Relaxed structures from a DFT study of CHCHC adsorbed on Ru(10-15)

They can include metastable forms and reference structures, such as a clean host or a free molecule. Learned potentials proposed many of the starting structures, and made any amorphous part.

A slab (C3H2Ru80), relaxed in rev-vdW-DF2 with the first 40 atoms held:
85
Lattice="12.5651 0 0 -1.1695 10.7792 0 0 0 22.5" pbc="T T F"
Ru 6.883 0.747 6
Ru 6.591 3.442 6
Ru 6.299 6.136 6
Ru 6.006 8.831 6
Ru 0.308 0.034 6.134
Ru 0.016 2.728 6.134
Ru -0.276 5.423 6.134
Ru -0.569 8.118 6.134
Ru 4.544 1.856 6.804
Ru 4.252 4.551 6.804
Ru 3.96 7.246 6.804
Ru 3.667 9.941 6.804
Ru 10.535 1.143 6.937
Ru 10.242 3.838 6.937
Ru 9.95 6.533 6.937
Ru 9.657 9.227 6.937
Ru 2.498 0.271 7.607
Ru 2.205 2.966 7.607
Ru 1.913 5.661 7.607
Ru 1.621 8.355 7.607
Ru 8.196 2.252 7.741
Ru 7.903 4.947 7.741
Ru 7.611 7.642 7.741
Ru 7.318 10.337 7.741
Ru 0.159 1.381 8.411
Ru -0.134 4.075 8.411
Ru -0.426 6.77 8.411
Ru -0.718 9.465 8.411
Ru 6.149 0.667 8.544
Ru 5.857 3.362 8.544
Ru 5.564 6.057 8.544
Ru 5.272 8.752 8.544
Ru 10.385 2.49 9.214
Ru 10.092 5.185 9.214
Ru 9.8 7.88 9.214
Ru 9.508 10.574 9.214
Ru 3.81 1.777 9.348
Ru 3.518 4.471 9.348
Ru 3.225 7.166 9.348
Ru 2.933 9.861 9.348
Ru 8.349 0.899 10.017
Ru 8.056 3.599 10.01
Ru 7.764 6.295 10.022
Ru 7.455 8.995 9.997
Ru 1.766 0.198 10.107
Ru 1.477 2.887 10.114
Ru 1.181 5.586 10.117
Ru 0.89 8.271 10.11
Ru 5.996 2.023 10.795
Ru 5.701 4.7 10.798
Ru 5.421 7.407 10.797
Ru 5.125 10.1 10.794
Ru 11.966 1.296 10.946
Ru 11.676 3.991 10.936
Ru 11.383 6.696 10.944
Ru 11.115 9.382 10.96
Ru 3.929 0.432 11.641
Ru 3.641 3.125 11.634
Ru 3.346 5.81 11.64
Ru 3.052 8.505 11.634
Ru 9.631 2.396 11.742
Ru 9.334 5.096 11.74
Ru 9.072 7.745 11.745
Ru 8.786 10.531 11.792
Ru 1.601 1.553 12.337
Ru 1.276 4.238 12.323
Ru 0.99 6.927 12.343
Ru 0.748 9.626 12.307
Ru 7.523 0.852 12.476
Ru 7.26 3.514 12.474
Ru 6.947 6.173 12.473
Ru 6.612 8.892 12.583
Ru 11.891 2.667 13.09
Ru 11.601 5.335 13.085
Ru 11.139 10.726 13.132
Ru 5.309 1.94 13.232
Ru 5.021 4.629 13.235
Ru 4.717 7.318 13.233
Ru 11.374 8.08 13.163
C 8.492 9.076 13.197
Ru 4.427 10.028 13.232
C 9.29 8.759 14.35
C 10.48 9.486 14.601
H 8.884 8.053 15.087
H 10.907 9.458 15.614

A slab (C3H2Ru80), relaxed in rev-vdW-DF2 with the first 40 atoms held:
85
Lattice="12.5651 0 0 -1.1695 10.7792 0 0 0 22.5" pbc="T T F"
Ru 6.883 0.747 6
Ru 6.591 3.442 6
Ru 6.299 6.136 6
Ru 6.006 8.831 6
Ru 0.308 0.034 6.134
Ru 0.016 2.728 6.134
Ru -0.276 5.423 6.134
Ru -0.569 8.118 6.134
Ru 4.544 1.856 6.804
Ru 4.252 4.551 6.804
Ru 3.96 7.246 6.804
Ru 3.667 9.941 6.804
Ru 10.535 1.143 6.937
Ru 10.242 3.838 6.937
Ru 9.95 6.533 6.937
Ru 9.657 9.227 6.937
Ru 2.498 0.271 7.607
Ru 2.205 2.966 7.607
Ru 1.913 5.661 7.607
Ru 1.621 8.355 7.607
Ru 8.196 2.252 7.741
Ru 7.903 4.947 7.741
Ru 7.611 7.642 7.741
Ru 7.318 10.337 7.741
Ru 0.159 1.381 8.411
Ru -0.134 4.075 8.411
Ru -0.426 6.77 8.411
Ru -0.718 9.465 8.411
Ru 6.149 0.667 8.544
Ru 5.857 3.362 8.544
Ru 5.564 6.057 8.544
Ru 5.272 8.752 8.544
Ru 10.385 2.49 9.214
Ru 10.092 5.185 9.214
Ru 9.8 7.88 9.214
Ru 9.508 10.574 9.214
Ru 3.81 1.777 9.348
Ru 3.518 4.471 9.348
Ru 3.225 7.166 9.348
Ru 2.933 9.861 9.348
Ru 8.345 0.907 10.009
Ru 8.052 3.6 10.017
Ru 7.764 6.304 10.001
Ru 7.472 8.991 10.006
Ru 1.771 0.187 10.116
Ru 1.454 2.886 10.105
Ru 1.186 5.572 10.128
Ru 0.893 8.273 10.117
Ru 5.987 2.019 10.815
Ru 5.71 4.713 10.8
Ru 5.417 7.405 10.795
Ru 5.123 10.107 10.796
Ru 11.968 1.299 10.926
Ru 11.689 3.988 10.935
Ru 11.386 6.688 10.934
Ru 11.088 9.38 10.935
Ru 3.928 0.415 11.627
Ru 3.678 3.132 11.613
Ru 9.321 5.109 11.747
Ru 3.354 5.827 11.651
Ru 9.049 7.801 11.739
Ru 3.042 8.514 11.653
Ru 8.748 10.485 11.74
Ru 9.597 2.407 11.766
Ru 0.991 6.911 12.332
Ru 0.698 9.612 12.328
Ru 1.55 1.455 12.391
Ru 1.275 4.248 12.43
Ru 7.538 0.84 12.483
Ru 7.299 3.519 12.465
Ru 6.987 6.218 12.475
Ru 6.676 8.92 12.466
Ru 11.764 2.629 13.083
Ru 11.589 5.341 13.074
Ru 11.314 8.039 13.08
Ru 11 10.736 13.077
Ru 4.738 7.356 13.229
Ru 4.439 10.042 13.225
Ru 5.298 1.894 13.314
C 2.59 2.9 13.332
Ru 5.029 4.791 13.287
C 3.352 2.756 14.543
C 4.634 3.367 14.678
H 2.902 2.217 15.389
H 5.138 3.364 15.655

A slab (C3H2Ru80), relaxed in rev-vdW-DF2 with the first 40 atoms held:
85
Lattice="12.5651 0 0 -1.1695 10.7792 0 0 0 22.5" pbc="T T F"
Ru 6.883 0.747 6
Ru 6.591 3.442 6
Ru 6.299 6.136 6
Ru 6.006 8.831 6
Ru 0.308 0.034 6.134
Ru 0.016 2.728 6.134
Ru -0.276 5.423 6.134
Ru -0.569 8.118 6.134
Ru 4.544 1.856 6.804
Ru 4.252 4.551 6.804
Ru 3.96 7.246 6.804
Ru 3.667 9.941 6.804
Ru 10.535 1.143 6.937
Ru 10.242 3.838 6.937
Ru 9.95 6.533 6.937
Ru 9.657 9.227 6.937
Ru 2.498 0.271 7.607
Ru 2.205 2.966 7.607
Ru 1.913 5.661 7.607
Ru 1.621 8.355 7.607
Ru 8.196 2.252 7.741
Ru 7.903 4.947 7.741
Ru 7.611 7.642 7.741
Ru 7.318 10.337 7.741
Ru 0.159 1.381 8.411
Ru -0.134 4.075 8.411
Ru -0.426 6.77 8.411
Ru -0.718 9.465 8.411
Ru 6.149 0.667 8.544
Ru 5.857 3.362 8.544
Ru 5.564 6.057 8.544
Ru 5.272 8.752 8.544
Ru 10.385 2.49 9.214
Ru 10.092 5.185 9.214
Ru 9.8 7.88 9.214
Ru 9.508 10.574 9.214
Ru 3.81 1.777 9.348
Ru 3.518 4.471 9.348
Ru 3.225 7.166 9.348
Ru 2.933 9.861 9.348
Ru 8.351 0.902 10.007
Ru 8.058 3.595 10.001
Ru 7.759 6.292 10.016
Ru 7.469 8.994 10.008
Ru 1.77 0.195 10.117
Ru 1.478 2.895 10.126
Ru 1.162 5.578 10.105
Ru 0.892 8.281 10.115
Ru 6.002 2.015 10.794
Ru 5.711 4.707 10.797
Ru 5.403 7.399 10.817
Ru 5.123 10.092 10.797
Ru 11.967 1.301 10.938
Ru 11.692 3.998 10.934
Ru 11.38 6.686 10.925
Ru 11.089 9.391 10.931
Ru 3.387 5.816 11.613
Ru 3.048 8.522 11.627
Ru 3.921 0.417 11.653
Ru 9.628 2.399 11.743
Ru 3.648 3.112 11.651
Ru 9.02 7.801 11.747
Ru 8.76 10.494 11.737
Ru 9.305 5.094 11.768
Ru 1.578 1.547 12.331
Ru 0.692 9.623 12.328
Ru 1.281 4.208 12.427
Ru 0.946 6.996 12.391
Ru 7.556 0.808 12.466
Ru 7.281 3.512 12.475
Ru 7.005 6.21 12.465
Ru 6.668 8.885 12.481
Ru 11.89 2.662 13.079
Ru 11.469 5.339 13.081
Ru 11.282 8.043 13.071
Ru 11.02 10.745 13.08
Ru 5.325 1.915 13.227
Ru 4.445 10.008 13.227
Ru 5.065 4.485 13.288
C 2.27 5.807 13.331
Ru 4.701 7.371 13.314
C 2.988 6.121 14.537
C 4.368 5.788 14.676
H 2.437 6.564 15.379
H 4.858 5.901 15.655
